Relaxed structures: Pm-3n V3Sb(111) on I41/amd TbVO4(100)

2 cells of V3Sb(111) on 2 of TbVO4(100), with [10-1] along [010]; the film is strained by +4.9% and +2.9% in the plane and −3.0% along its normal. The learned potential PET-MAD placed the film on the substrate, for up to three pairs of terminations. DFT then relaxed up to 6 Å on each side of the interface, with the rest of the substrate held and the rest of the film rigid, and the same atoms of each slab alone.

The interface (96 O, 18 Sb, 24 Tb and 78 V atoms), relaxed in r2SCAN+rVV10:
216
Lattice="0 7.1275 0 -12.5857 0 0 0 0 46.08" pbc="T T F"
O -6.7 0 6.688
O -0.407 0 6.688
O -7.455 3.56 6.687
O -1.162 3.56 6.687
O -9 1.299 7.821
O -2.707 1.299 7.821
O -11.447 2.259 7.82
O -5.154 2.259 7.82
O -11.448 4.865 7.815
O -5.155 4.865 7.815
O -8.997 5.822 7.818
O -2.704 5.822 7.818
V -6.297 3.562 7.872
V -0.004 3.562 7.872
V -7.857 7.125 7.875
V -1.564 7.125 7.875
Tb -9.395 3.56 8.009
Tb -3.102 3.56 8.009
Tb -11.053 7.125 8.008
Tb -4.76 7.125 8.008
O -7.361 3.563 9.249
O -1.068 3.563 9.249
O -6.793 7.122 9.251
O -0.5 7.122 9.251
O -9.905 3.564 10.182
O -3.613 3.564 10.182
O -10.543 7.124 10.183
O -4.25 7.124 10.183
V -9.437 0 11.492
V -3.144 0 11.492
O -8.35 1.311 11.497
O -2.057 1.311 11.497
O -12.098 2.252 11.497
O -5.805 2.252 11.497
V -11.012 3.563 11.491
Tb -7.855 3.563 11.471
V -4.72 3.563 11.491
Tb -1.562 3.563 11.471
O -12.102 4.873 11.498
O -5.809 4.873 11.498
O -8.35 5.816 11.502
O -2.057 5.816 11.502
Tb -6.301 7.127 11.473
Tb -0.008 7.127 11.473
O -10.533 0 12.794
O -4.24 0 12.794
O -9.919 3.564 12.794
O -3.626 3.564 12.794
O -6.773 0 13.729
O -0.48 0 13.729
O -7.386 3.564 13.729
O -1.093 3.564 13.729
Tb -11.012 0 15.043
V -7.866 0 15.043
Tb -4.72 0 15.043
V -1.573 0 15.043
O -8.959 1.314 15.043
O -2.667 1.314 15.043
O -11.492 2.249 15.043
O -5.199 2.249 15.043
Tb -9.439 3.564 15.043
V -6.293 3.564 15.043
Tb -3.146 3.564 15.043
V 0 3.564 15.043
O -11.492 4.878 15.043
O -5.199 4.878 15.043
O -8.959 5.813 15.043
O -2.667 5.813 15.043
O -6.773 0 16.357
O -0.48 0 16.357
O -7.386 3.564 16.357
O -1.093 3.564 16.357
O -10.533 0 17.293
O -4.24 0 17.293
O -9.919 3.564 17.293
O -3.626 3.564 17.293
V -9.439 0 18.607
Tb -6.293 0 18.607
V -3.146 0 18.607
Tb 0 0 18.607
O -8.346 1.314 18.607
O -2.053 1.314 18.607
O -12.106 2.249 18.607
O -5.813 2.249 18.607
V -11.012 3.564 18.607
Tb -7.866 3.564 18.607
V -4.72 3.564 18.607
Tb -1.573 3.564 18.607
O -12.106 4.878 18.607
O -5.813 4.878 18.607
O -8.346 5.813 18.607
O -2.053 5.813 18.607
O -10.533 0 19.921
O -4.24 0 19.921
O -9.919 3.564 19.921
O -3.626 3.564 19.921
O -6.773 0 20.856
O -0.48 0 20.856
O -7.386 3.564 20.856
O -1.093 3.564 20.856
V -1.591 0.032 22.139
O -2.693 1.324 22.093
V -6.278 3.559 22.139
O -9.041 5.8 22.064
V -7.931 7.087 22.094
Tb -4.74 7.101 22.134
Tb -11.026 0.007 22.2
O -8.983 1.3 22.218
O -5.211 2.236 22.213
O -11.488 2.273 22.195
Tb -9.478 3.561 22.215
V -0.033 3.56 22.198
O -5.153 4.843 22.169
O -11.556 4.89 22.232
O -2.641 5.816 22.197
Tb -3.161 3.563 22.269
O -0.465 0.183 23.426
O -7.372 3.596 23.444
O -6.845 6.927 23.38
O -1.11 3.519 23.537
O -4.369 0.119 24.323
O -9.854 3.701 24.491
O -10.595 6.949 24.588
O -3.602 3.552 24.767
O -1.953 5.92 25.336
Tb -6.355 0.086 25.471
O -8.327 1.198 25.495
Tb -0.052 0.261 25.591
Tb -7.857 3.482 25.586
V -3.184 7.065 25.613
V -9.486 0.004 25.925
Tb -1.556 3.712 25.853
V -10.951 3.917 25.867
O -5.695 5.136 25.913
O -5.934 2.4 26.022
O -12.095 2.489 25.954
O -2.139 1.422 26.078
V -4.642 3.722 26.139
O -12.253 5.149 26.072
O -8.455 5.653 26.089
O -4.57 0.563 26.841
O -10.6 0.738 27.118
O -9.478 3.132 27.144
O -3.337 4.399 27.458
V -4.645 5.956 27.661
V -9.29 5 27.817
V -2.994 1.132 27.85
V -5.654 1.762 27.893
V -11.216 2.497 27.858
V -12.17 5.155 28.02
Sb -6.661 4.281 28.61
Sb -0.482 0.552 28.67
V -10.312 6.877 28.782
V -3.916 3.204 28.909
V -2.542 5.817 28.942
V -8.8 2.51 29.08
V -0.703 3.35 29.208
V -7.086 7.067 29.162
Sb -4.513 0.523 29.986
Sb -10.777 4.212 30.002
V -2.041 1.548 30.541
V -11.323 1.563 30.503
V -6.681 2.279 30.457
V -8.269 5.164 30.514
V -0.367 5.806 30.549
V -5.001 5.024 30.573
Sb -8.82 0.629 31.152
Sb -2.475 4.157 31.182
V -4.557 2.467 31.905
V -12.49 3.236 31.878
V -9.217 3.257 31.904
V -10.852 6.035 31.942
V -6.246 6.799 31.865
V -2.905 6.785 31.931
Sb -0.373 0.6 32.547
Sb -6.677 4.147 32.55
V -10.386 1.497 33.23
V -7.156 1.498 33.237
V -2.479 2.321 33.234
V -4.093 5.061 33.23
V -0.863 5.062 33.237
V -8.771 5.885 33.234
Sb -4.578 0.593 33.919
Sb -10.871 4.157 33.919
V -0.39 2.459 34.561
V -8.321 3.238 34.55
V -5.037 3.237 34.563
V -6.683 6.022 34.561
V -11.33 6.801 34.563
V -2.028 6.802 34.55
Sb -8.779 0.594 35.276
Sb -2.486 4.157 35.276
V -6.186 1.488 36.019
V -2.972 1.486 36.029
V -10.887 2.336 36.017
V -12.479 5.052 36.019
V -9.265 5.05 36.029
V -4.594 5.9 36.017
Sb -0.388 0.587 36.497
Sb -6.681 4.151 36.497
V -8.706 2.426 37.342
V -0.919 3.177 37.343
V -4.144 3.317 37.34
V -2.414 5.989 37.342
V -7.212 6.741 37.343
V -10.437 6.881 37.34
Sb -4.592 0.589 38.16
Sb -10.885 4.152 38.16
V -11.331 1.466 38.427
V -2.015 1.49 38.412
V -6.71 2.302 38.422
V -5.038 5.029 38.427
V -8.308 5.053 38.412
V -0.417 5.865 38.422
Sb -8.779 0.583 39.431
Sb -2.486 4.146 39.431

The strained slab of Pm-3n V3Sb(111) alone (18 Sb and 54 V atoms), relaxed in r2SCAN+rVV10:
72
Lattice="0 7.1275 0 -12.5857 0 0 0 0 25.6" pbc="T T F"
V -3.134 1.181 7.072
V -5.796 1.502 7.064
V -11.044 2.639 7.072
V -9.426 4.745 7.072
V -12.089 5.066 7.064
V -4.751 6.203 7.072
Sb -0.373 0.601 7.364
Sb -6.666 4.165 7.364
V -8.935 2.481 8.23
V -4.05 3.09 8.232
V -0.701 3.399 8.229
V -2.642 6.045 8.23
V -10.343 6.653 8.232
V -6.994 6.963 8.229
Sb -4.561 0.602 9.216
Sb -10.854 4.166 9.216
V -11.327 1.485 9.501
V -1.987 1.529 9.488
V -6.695 2.32 9.496
V -5.034 5.049 9.501
V -8.28 5.093 9.488
V -0.402 5.884 9.496
Sb -8.766 0.597 10.247
Sb -2.473 4.161 10.247
V -4.564 2.521 10.997
V -12.558 3.223 10.985
V -9.183 3.212 11
V -10.857 6.084 10.997
V -6.265 6.787 10.985
V -2.89 6.776 11
Sb -0.384 0.601 11.603
Sb -6.676 4.165 11.603
V -10.39 1.504 12.302
V -7.16 1.505 12.309
V -2.483 2.328 12.307
V -4.097 5.068 12.302
V -0.868 5.069 12.309
V -8.776 5.892 12.307
Sb -4.582 0.6 12.992
Sb -10.875 4.163 12.992
V -0.394 2.466 13.634
V -8.325 3.245 13.623
V -5.042 3.244 13.636
V -6.687 6.029 13.634
V -11.335 6.808 13.636
V -2.033 6.809 13.623
Sb -8.784 0.6 14.348
Sb -2.491 4.164 14.348
V -6.191 1.495 15.092
V -2.977 1.493 15.101
V -10.892 2.343 15.09
V -12.483 5.059 15.092
V -9.27 5.057 15.101
V -4.599 5.907 15.09
Sb -0.393 0.594 15.57
Sb -6.686 4.158 15.57
V -8.711 2.433 16.415
V -0.923 3.184 16.415
V -4.149 3.324 16.413
V -2.418 5.996 16.415
V -7.216 6.747 16.415
V -10.442 6.888 16.413
Sb -4.597 0.596 17.233
Sb -10.89 4.159 17.233
V -11.336 1.472 17.5
V -2.019 1.496 17.484
V -6.714 2.309 17.494
V -5.043 5.036 17.5
V -8.312 5.06 17.484
V -0.421 5.872 17.494
Sb -8.784 0.589 18.503
Sb -2.491 4.153 18.503

The interface (96 O, 18 Sb, 24 Tb and 78 V atoms), relaxed in r2SCAN+rVV10:
216
Lattice="0 7.1275 0 -12.5857 0 0 0 0 46.08" pbc="T T F"
O -6.7 0 6.655
O -0.407 0 6.655
O -7.455 3.56 6.654
O -1.162 3.56 6.654
O -9 1.299 7.788
O -2.707 1.299 7.788
O -11.447 2.259 7.787
O -5.154 2.259 7.787
V -6.297 3.562 7.84
V -0.004 3.562 7.84
O -11.448 4.865 7.782
O -5.155 4.865 7.782
O -8.997 5.822 7.786
O -2.704 5.822 7.786
V -7.857 7.125 7.842
V -1.564 7.125 7.842
Tb -9.395 3.56 7.977
Tb -3.102 3.56 7.977
Tb -11.053 7.125 7.976
Tb -4.76 7.125 7.976
O -7.361 3.563 9.216
O -1.068 3.563 9.216
O -6.793 7.122 9.218
O -0.5 7.122 9.218
O -9.905 3.564 10.149
O -3.613 3.564 10.149
O -10.543 7.124 10.15
O -4.25 7.124 10.15
Tb -7.855 3.563 11.438
Tb -1.562 3.563 11.438
Tb -6.301 7.127 11.44
Tb -0.008 7.127 11.44
V -9.437 0 11.459
V -3.144 0 11.459
O -8.35 1.311 11.464
O -2.057 1.311 11.464
O -12.098 2.252 11.465
O -5.805 2.252 11.465
V -11.012 3.563 11.458
V -4.72 3.563 11.458
O -12.102 4.873 11.466
O -5.809 4.873 11.466
O -8.35 5.816 11.469
O -2.057 5.816 11.469
O -10.533 0 12.761
O -4.24 0 12.761
O -9.919 3.564 12.761
O -3.626 3.564 12.761
O -6.773 0 13.696
O -0.48 0 13.696
O -7.386 3.564 13.696
O -1.093 3.564 13.696
Tb -11.012 0 15.01
V -7.866 0 15.01
Tb -4.72 0 15.01
V -1.573 0 15.01
O -8.959 1.314 15.01
O -2.667 1.314 15.01
O -11.492 2.249 15.01
O -5.199 2.249 15.01
Tb -9.439 3.564 15.01
V -6.293 3.564 15.01
Tb -3.146 3.564 15.01
V 0 3.564 15.01
O -11.492 4.878 15.01
O -5.199 4.878 15.01
O -8.959 5.813 15.01
O -2.667 5.813 15.01
O -6.773 0 16.325
O -0.48 0 16.325
O -7.386 3.564 16.325
O -1.093 3.564 16.325
O -10.533 0 17.26
O -4.24 0 17.26
O -9.919 3.564 17.26
O -3.626 3.564 17.26
V -9.439 0 18.574
Tb -6.293 0 18.574
V -3.146 0 18.574
Tb 0 0 18.574
O -8.346 1.314 18.574
O -2.053 1.314 18.574
O -12.106 2.249 18.574
O -5.813 2.249 18.574
V -11.012 3.564 18.574
Tb -7.866 3.564 18.574
V -4.72 3.564 18.574
Tb -1.573 3.564 18.574
O -12.106 4.878 18.574
O -5.813 4.878 18.574
O -8.346 5.813 18.574
O -2.053 5.813 18.574
O -10.533 0 19.889
O -4.24 0 19.889
O -9.919 3.564 19.889
O -3.626 3.564 19.889
O -6.773 0 20.824
O -0.48 0 20.824
O -7.386 3.564 20.824
O -1.093 3.564 20.824
Tb -4.726 0.006 22.122
V -1.57 0.013 22.117
O -2.665 1.322 22.132
O -11.476 2.241 22.146
V -12.573 3.554 22.108
Tb -9.432 3.552 22.12
V -6.298 3.58 22.141
Tb -3.16 3.577 22.15
O -11.489 4.866 22.109
O -5.194 4.88 22.125
O -8.961 5.807 22.095
O -2.668 5.834 22.147
V -7.865 7.105 22.144
O -8.953 1.292 22.197
O -5.221 2.259 22.165
Tb -10.978 7.105 22.183
O -0.422 0.029 23.396
O -1.113 3.575 23.394
O -7.39 3.63 23.457
O -6.813 7.031 23.492
O -4.347 0.149 24.374
O -3.619 3.614 24.439
O -9.869 3.698 24.364
O -10.472 6.804 24.556
O -2.167 5.857 25.414
O -8.505 1.323 25.537
O -12.147 2.301 25.517
Tb -0.065 0.014 25.579
V -3.171 0.083 25.604
O -2.015 1.347 25.644
O -5.882 2.313 25.577
V -11.056 3.609 25.6
Tb -1.6 3.61 25.551
O -12.189 4.885 25.608
Tb -6.313 0.073 25.703
Tb -7.899 3.631 25.683
V -4.737 3.569 25.773
O -5.801 4.927 25.812
V -9.521 0.027 25.966
O -8.193 5.949 26.461
O -4.193 0.117 27.021
O -10.958 0.386 27
O -9.959 3.598 26.96
O -3.54 3.28 27.122
Sb -7.469 1.898 28.307
Sb -1.194 5.576 28.279
V -8.439 6.122 28.5
V -2.287 2.968 28.72
V -10.706 6.759 28.684
V -4.612 3.062 28.832
V -9.862 3.998 28.812
V -3.751 0.398 28.891
Sb -11.954 2.133 29.445
Sb -5.636 5.562 29.457
V -1.476 0.358 30.13
V -7.766 3.851 30.107
V -9.244 1.096 30.198
V -5.84 1.16 30.23
V -2.942 4.69 30.214
V -12.171 4.806 30.235
Sb -3.387 2.08 31.014
Sb -9.675 5.64 30.957
V -11.81 0.251 31.482
V -10.191 2.963 31.478
V -0.828 3.042 31.546
V -5.524 3.786 31.545
V -7.122 6.539 31.541
V -3.921 6.546 31.514
Sb -7.609 2.064 32.193
Sb -1.319 5.671 32.203
V -9.72 0.394 32.879
V -5.07 1.141 32.913
V -1.764 1.149 32.923
V -3.425 3.961 32.905
V -11.367 4.712 32.891
V -8.068 4.706 32.906
Sb -11.813 2.08 33.576
Sb -5.52 5.644 33.576
V -7.619 0.244 34.263
V -9.233 2.984 34.259
V -6.003 2.985 34.266
V -1.326 3.808 34.263
V -12.296 6.549 34.266
V -2.94 6.548 34.259
Sb -3.43 2.079 34.952
Sb -9.723 5.642 34.952
V -0.935 1.131 35.536
V -7.227 4.695 35.536
V -5.534 0.444 35.552
V -10.124 1.132 35.562
V -11.827 4.008 35.552
V -3.832 4.696 35.562
Sb -7.628 2.081 36.343
Sb -1.335 5.645 36.343
V -3.436 0.272 37.079
V -5.023 2.954 37.072
V -1.851 2.979 37.079
V -9.729 3.836 37.079
V -11.316 6.518 37.072
V -8.144 6.543 37.079
Sb -11.838 2.071 37.324
Sb -5.545 5.635 37.324
V -6.006 1.013 38.345
V -9.407 1.254 38.333
V -12.298 4.576 38.345
V -3.114 4.818 38.333
V -1.207 0.429 38.358
V -7.5 3.993 38.358
Sb -3.435 2.085 39.256
Sb -9.727 5.649 39.256
V -11.678 0.526 39.468
V -0.695 2.676 39.46
V -10.564 2.982 39.461
V -5.385 4.09 39.468
V -6.988 6.24 39.46
V -4.272 6.546 39.461

The strained slab of Pm-3n V3Sb(111) alone (18 Sb and 54 V atoms), relaxed in r2SCAN+rVV10:
72
Lattice="0 7.1275 0 -12.5857 0 0 0 0 25.6" pbc="T T F"
Sb -7.615 2.044 7.173
Sb -1.323 5.609 7.173
V -3.554 0.431 8.049
V -1.938 2.797 8.045
V -4.772 2.92 8.022
V -9.847 3.996 8.049
V -8.232 6.361 8.046
V -11.065 6.483 8.021
Sb -11.824 2.046 8.417
Sb -5.533 5.609 8.417
V -1.456 0.361 9.186
V -9.214 1.033 9.198
V -5.904 1.243 9.198
V -7.75 3.923 9.186
V -2.922 4.598 9.198
V -12.197 4.808 9.198
Sb -3.423 2.063 10.118
Sb -9.716 5.627 10.119
V -11.827 0.219 10.518
V -10.211 2.97 10.519
V -0.855 2.975 10.513
V -5.534 3.782 10.517
V -7.149 6.539 10.514
V -3.919 6.534 10.519
Sb -7.631 2.061 11.233
Sb -1.339 5.625 11.233
V -9.731 0.393 11.962
V -5.103 1.126 11.952
V -1.768 1.124 11.962
V -3.438 3.957 11.962
V -11.396 4.689 11.952
V -8.061 4.688 11.962
Sb -11.832 2.062 12.614
Sb -5.539 5.626 12.614
V -7.638 0.226 13.302
V -9.252 2.965 13.297
V -6.022 2.967 13.304
V -1.345 3.789 13.302
V -12.315 6.53 13.304
V -2.959 6.529 13.297
Sb -3.449 2.06 13.99
Sb -9.742 5.624 13.99
V -5.553 0.426 14.59
V -10.143 1.114 14.6
V -0.953 1.112 14.574
V -11.846 3.99 14.59
V -7.246 4.676 14.574
V -3.85 4.678 14.6
Sb -7.647 2.063 15.381
Sb -1.354 5.627 15.381
V -3.454 0.254 16.117
V -5.042 2.936 16.11
V -1.87 2.96 16.117
V -9.747 3.818 16.117
V -11.335 6.5 16.11
V -8.163 6.524 16.117
Sb -11.856 2.053 16.362
Sb -5.563 5.617 16.362
V -1.226 0.41 17.396
V -6.024 0.994 17.383
V -9.425 1.236 17.372
V -7.519 3.974 17.396
V -12.317 4.558 17.383
V -3.132 4.799 17.372
Sb -3.453 2.066 18.294
Sb -9.746 5.63 18.294
V -11.696 0.508 18.506
V -0.714 2.658 18.498
V -10.583 2.964 18.499
V -5.403 4.071 18.506
V -7.007 6.221 18.498
V -4.29 6.527 18.499
